Relaxed structures: C2/m Zn2V2O7(021) on F-43m CdSe(110)

2 cells of Zn2V2O7(021) on 3 of CdSe(110), with [11-2] along [1-1-2]; the film is strained by +0.7% and −4.9% in the plane and +2.1% along its normal. The learned potential PET-MAD placed the film on the substrate, for up to three pairs of terminations. DFT then relaxed up to 6 Å on each side of the interface, with the rest of the substrate held and the rest of the film rigid, and the same atoms of each slab alone.

The interface (33 Cd, 84 O, 33 Se, 24 V and 24 Zn atoms), relaxed in r2SCAN+rVV10:
198
Lattice="4.3211 6.1109 0 -8.6421 6.1109 0 0 0 56" pbc="T T F"
Se -2.155 1.693 6.756
Se -6.476 7.804 6.756
Se -2.155 7.804 6.756
Cd 0.005 0.479 7.488
Cd -4.316 6.59 7.488
Cd 0.005 6.59 7.488
Cd -2.156 3.071 8.981
Cd 2.165 3.071 8.981
Cd -2.156 9.182 8.981
Se -4.318 4.598 9.15
Se 0.003 4.598 9.15
Se -4.318 10.708 9.15
Se -2.156 1.574 11.218
Se -6.477 7.685 11.218
Se -2.156 7.685 11.218
Cd 0.005 0.041 11.307
Cd -4.316 6.152 11.307
Cd 0.005 6.152 11.307
Cd -2.16 3.055 13.413
Cd 2.16 3.055 13.413
Se -4.321 4.583 13.413
Se 0 4.583 13.413
Cd -2.16 9.166 13.413
Se -4.321 10.694 13.413
Cd 0 0 15.573
Se -2.161 1.528 15.573
Cd -4.321 6.111 15.573
Cd 0 6.111 15.573
Se -6.482 7.639 15.573
Se -2.161 7.639 15.573
Cd -2.16 3.055 17.734
Cd 2.16 3.055 17.734
Se -4.321 4.583 17.734
Se 0 4.583 17.734
Cd -2.16 9.166 17.734
Se -4.321 10.694 17.734
Cd 0 0 19.894
Se -2.16 1.528 19.894
Cd -4.321 6.111 19.894
Cd 0 6.111 19.894
Se -6.482 7.639 19.894
Se -2.161 7.639 19.894
Cd -2.16 3.055 22.055
Cd 2.16 3.055 22.055
Se -4.321 4.583 22.055
Se 0 4.583 22.055
Cd -2.16 9.166 22.055
Se -4.321 10.694 22.055
Cd -4.345 6.25 24.066
Cd -0.033 6.206 24.127
Se -2.124 1.511 24.225
Cd -8.596 6.102 24.216
Se -6.501 7.729 24.302
Se -2.19 7.713 24.271
Se -4.356 4.386 25.954
Se 0.016 4.588 26.229
Cd -2.117 3.084 26.38
Se -4.311 10.75 26.455
Cd 2.172 3.117 26.562
Cd -2.206 9.164 26.596
Cd -4.556 6.088 27.846
Cd 0.05 6.184 28.287
Cd -0.006 0.292 28.367
Se -2.326 7.33 28.466
Se -2.263 1.744 28.66
Se -6.379 7.702 28.703
O -5.435 4.467 29.148
O 1.209 4.646 29.467
O -1.008 3.972 30.648
O -3.253 9.933 30.578
O 3.907 6.114 30.654
V -5.366 4.425 30.786
Zn -2.78 8.034 30.792
Zn -1.067 1.883 30.885
V 0.992 4.163 31.014
O -3.639 4.824 31.108
O 0.728 2.429 31.444
O -1.598 6.555 31.359
Zn -6.177 7.648 31.496
O -1.009 8.957 31.451
O -5.864 9.859 31.46
V -4.406 10.787 31.476
V -2.014 4.949 31.628
O -6.118 5.697 31.705
Zn 0.152 7.471 31.9
O 0.715 5.508 32.042
O -4.189 7.837 32.232
O -2.317 1.894 32.421
O -4.024 11.011 33.156
O -1.741 4.611 33.271
O -6.243 7.309 33.731
Zn -6.479 5.316 33.8
O -0.296 7.414 33.858
V -4.267 7.854 33.971
V -1.907 1.662 34.114
Zn 0.111 5.418 34.065
O 1.265 3.84 34.204
O -0.2 1.701 34.303
O -4.935 4.119 34.306
O -2.698 8.682 34.397
O 2.077 6.194 34.603
O -3.886 6.416 34.615
V 1.436 2.307 34.766
V -1.032 8.637 34.795
Zn -2.95 4.731 34.863
Zn -5.101 10.969 34.865
O -5.147 8.972 35.111
O -2.637 2.759 35.199
O -7.567 5.405 35.631
O -1.086 5.405 35.631
O 1.414 2.217 36.464
O -0.747 8.328 36.464
O -3.287 4.757 36.936
O 3.194 4.757 36.936
Zn -3.114 2.756 37.247
Zn -5.275 8.866 37.247
V -0.942 5.214 37.335
V -3.103 11.325 37.335
O -1.747 1.324 37.461
O -3.907 7.435 37.461
O -5.752 5.542 37.672
O 0.73 5.542 37.672
O -1.108 3.641 37.884
O -3.269 9.752 37.884
V -4.077 5.861 38.008
V 2.405 5.861 38.008
Zn 0.257 2.207 38.096
Zn -1.904 8.318 38.096
O -8.218 6.315 38.408
O -1.736 6.315 38.408
O -6.431 8.855 38.879
O 0.051 8.855 38.879
O -3.932 5.668 39.712
O 2.55 5.668 39.712
O 0.009 2.096 40.184
O -2.151 8.207 40.184
Zn -8.46 6.206 40.495
Zn -1.978 6.206 40.495
V -6.288 8.665 40.583
V 0.194 8.665 40.583
O -0.61 4.775 40.709
O -2.771 10.886 40.709
O -2.455 2.881 40.919
O -4.615 8.992 40.919
O -6.453 7.092 41.132
O 0.028 7.092 41.132
V -0.78 3.2 41.256
Zn -5.088 5.657 41.344
Zn 1.393 5.657 41.344
V -2.941 9.311 41.256
O -4.921 3.654 41.656
O 1.56 3.654 41.656
O -3.134 6.195 42.127
O 3.348 6.195 42.127
O -0.635 3.007 42.96
O -2.795 9.118 42.96
O -5.413 5.55 43.42
O 1.068 5.55 43.42
Zn 1.245 3.575 43.746
Zn -0.916 9.686 43.746
V -2.955 6.048 43.818
V 3.527 6.048 43.818
O -6.027 8.275 43.81
O 0.455 8.275 43.81
O -7.81 6.43 44.259
O -1.328 6.43 44.259
O -3.079 4.475 44.359
O -5.239 10.586 44.359
V -6.083 6.757 44.454
V 0.399 6.757 44.454
Zn -1.705 3.087 44.702
Zn -3.865 9.197 44.702
O -3.902 7.151 44.788
O 2.579 7.151 44.788
O 0.171 3.44 45.428
O -1.989 9.551 45.428
O -5.994 6.681 46.208
O 0.487 6.681 46.208
O -2.23 2.881 46.723
O -4.39 8.992 46.723
Zn -4.149 7.071 46.844
Zn 2.333 7.071 46.844
V 0.503 3.71 47.121
O -4.465 4.435 47.148
O 2.016 4.435 47.148
V -1.657 9.822 47.121
O -2.761 6.069 47.531
O 3.72 6.069 47.531
Zn -7.436 6.666 47.479
Zn -0.955 6.666 47.479
V -2.67 4.23 47.774
V -4.831 10.341 47.774
O -0.707 4.729 47.901
O -2.867 10.84 47.901
O 0.695 2.307 47.981
O -1.465 8.417 47.981
O -2.9 3.709 49.239
O -5.06 9.82 49.239

The strained slab of C2/m Zn2V2O7(021) alone (84 O, 24 V and 24 Zn atoms), relaxed in r2SCAN+rVV10:
132
Lattice="4.3211 6.1109 0 -8.6421 6.1109 0 0 0 33.6" pbc="T T F"
O 1.253 4.649 6.842
O -5.284 4.698 6.93
O 3.949 6.009 8.117
O -1.006 3.638 8.18
O -2.352 6.118 8.18
V 0.967 4.097 8.285
O -3.156 9.775 8.277
O 1.058 2.252 8.422
V -5.519 4.198 8.401
Zn -0.754 1.694 8.538
O -1.07 8.459 8.636
Zn -2.88 7.858 8.685
O -3.716 4.01 9.003
V -2.185 4.68 8.997
O -5.912 9.937 9.024
V -4.424 10.755 9.016
Zn 0.29 7.36 9.233
Zn -6.174 7.534 9.319
O 0.532 5.433 9.36
O -5.958 5.576 9.41
O -2.168 1.691 9.853
O -4.311 7.838 10.014
O -1.857 4.911 10.697
O -4.062 11.091 10.675
O 0.144 7.244 11.303
O -6.71 7.461 11.306
Zn 0.007 5.236 11.387
Zn -6.489 5.394 11.433
V -2.133 1.752 11.602
O -1.127 9.818 11.607
V -4.127 7.63 11.732
O -0.521 2.499 11.881
O 1.558 4.078 11.882
O -2.425 7.596 11.989
O -4.547 6.059 12.2
V 1.158 2.485 12.319
O 2.455 6.426 12.312
V -0.824 8.356 12.294
Zn -2.941 4.882 12.387
Zn -5.109 10.872 12.358
O -3.047 2.89 12.62
O -4.79 8.871 12.704
O -7.566 5.379 13.158
O -1.084 5.379 13.158
O 1.415 2.192 13.991
O -0.745 8.303 13.991
O -3.286 4.731 14.463
O 3.196 4.731 14.463
Zn -3.113 2.73 14.774
Zn -5.273 8.841 14.774
V -0.941 5.188 14.862
V -3.102 11.299 14.862
O -1.745 1.299 14.988
O -3.906 7.41 14.988
O -5.75 5.516 15.199
O 0.731 5.516 15.199
O -1.107 3.616 15.411
O -3.267 9.726 15.411
V -4.075 5.835 15.536
V 2.406 5.835 15.536
Zn 0.258 2.181 15.623
Zn -1.902 8.292 15.623
O -8.217 6.289 15.935
O -1.735 6.289 15.935
O -6.429 8.83 16.406
O 0.052 8.83 16.406
O -3.93 5.642 17.239
O 2.551 5.642 17.239
O 0.011 2.07 17.711
O -2.15 8.181 17.711
Zn -8.458 6.18 18.022
Zn -1.977 6.18 18.022
V -6.286 8.639 18.11
V 0.195 8.639 18.11
O -0.609 4.749 18.235
O -2.77 10.86 18.235
O -2.454 2.855 18.447
O -4.614 8.966 18.447
O -6.452 7.066 18.659
O 0.03 7.066 18.659
V -0.779 3.174 18.783
V -2.939 9.285 18.783
Zn -5.087 5.631 18.871
Zn 1.395 5.631 18.871
O -4.92 3.629 19.183
O 1.562 3.629 19.183
O -3.133 6.169 19.654
O 3.349 6.169 19.654
O -0.633 2.981 20.487
O -2.794 9.092 20.487
O -5.412 5.524 20.947
O 1.07 5.524 20.947
Zn 1.246 3.55 21.273
V -2.953 6.022 21.345
V 3.528 6.022 21.345
O -6.025 8.249 21.337
O 0.456 8.249 21.337
Zn -0.914 9.661 21.273
O -7.809 6.404 21.786
O -1.327 6.404 21.786
O -3.077 4.449 21.886
O -5.238 10.56 21.886
V -6.081 6.732 21.981
V 0.4 6.732 21.981
Zn -1.703 3.061 22.229
Zn -3.864 9.172 22.229
O -3.901 7.126 22.315
O 2.581 7.126 22.315
O 0.173 3.414 22.955
O -1.988 9.525 22.955
O -5.993 6.655 23.735
O 0.489 6.655 23.735
O -2.228 2.856 24.25
O -4.389 8.967 24.25
Zn -4.147 7.045 24.371
Zn 2.334 7.045 24.371
V 0.505 3.685 24.648
V -1.656 9.796 24.648
O -4.464 4.409 24.675
O 2.018 4.409 24.675
Zn -7.435 6.64 25.006
Zn -0.953 6.64 25.006
O -2.76 6.044 25.058
O 3.722 6.044 25.058
V -2.669 4.205 25.301
V -4.829 10.315 25.301
O -0.705 4.703 25.428
O -2.866 10.814 25.428
O 0.697 2.281 25.508
O -1.464 8.392 25.508
O -2.898 3.684 26.766
O -5.059 9.795 26.766
